Relaxed surfaces of Ra2Sc5In3O2 (I4/mmm)

Miller indices refer to the conventional cell with roughly a = 4.6 Å, c = 28.8 Å. A slab's termination, or an adsorbate's site, needn't be the most stable one. Unless it was free, the lattice is the bulk crystal's, which may come from another functional.

A (001) slab (3 In, 2 O, 2 Ra and 5 Sc atoms), relaxed in r2SCAN:
12
Lattice="4.5365 0 0 0 4.5365 0 0 0 27.2557" pbc="T T F"
Ra 0 0 7.884
In 2.268 2.268 9.383
Sc 2.268 0 11.302
Sc 0 2.268 11.302
O 0 0 11.523
Sc 0 0 13.628
In 2.268 2.268 13.628
O 0 0 15.733
Sc 2.268 0 15.953
Sc 0 2.268 15.953
In 2.268 2.268 17.873
Ra 0 0 19.372

A (001) slab with Ra2 beyond the crystal's formula (3 In, 2 O, 4 Ra and 5 Sc atoms), relaxed in r2SCAN:
14
Lattice="4.5365 0 0 0 4.5365 0 0 0 33.4164" pbc="T T F"
Ra 0 0 7.664
Ra 2.268 2.268 10.991
In 0 0 12.453
Sc 2.268 0 14.383
Sc 0 2.268 14.383
O 2.268 2.268 14.605
In 0 0 16.708
Sc 2.268 2.268 16.708
O 2.268 2.268 18.811
Sc 2.268 0 19.033
Sc 0 2.268 19.033
In 0 0 20.964
Ra 2.268 2.268 22.425
Ra 0 0 25.752

A (001) slab with Ra2 beyond the crystal's formula (6 In, 4 O, 6 Ra and 10 Sc atoms), relaxed in r2SCAN:
26
Lattice="4.5365 0 0 0 9.0729 0 0 0 33.4164" pbc="T T F"
Ra 0 0 7.747
Ra 2.268 2.324 10.973
Ra 2.268 6.749 10.973
In 0 0 12.408
In 0 4.536 12.519
Sc 2.268 0 14.363
Sc 0 2.256 14.379
Sc 2.268 4.536 14.413
Sc 0 6.817 14.379
O 2.268 2.264 14.605
O 2.268 6.809 14.605
In 0 0 16.7
Sc 2.268 2.268 16.708
In 0 4.536 16.716
Sc 2.268 6.805 16.708
O 2.268 2.273 18.811
O 2.268 6.8 18.811
Sc 2.268 0 19.004
Sc 0 2.28 19.037
Sc 0 6.793 19.037
Sc 2.268 4.536 19.054
In 0 0 20.898
In 0 4.536 21.008
Ra 2.268 2.213 22.443
Ra 2.268 6.86 22.443
Ra 0 4.536 25.669
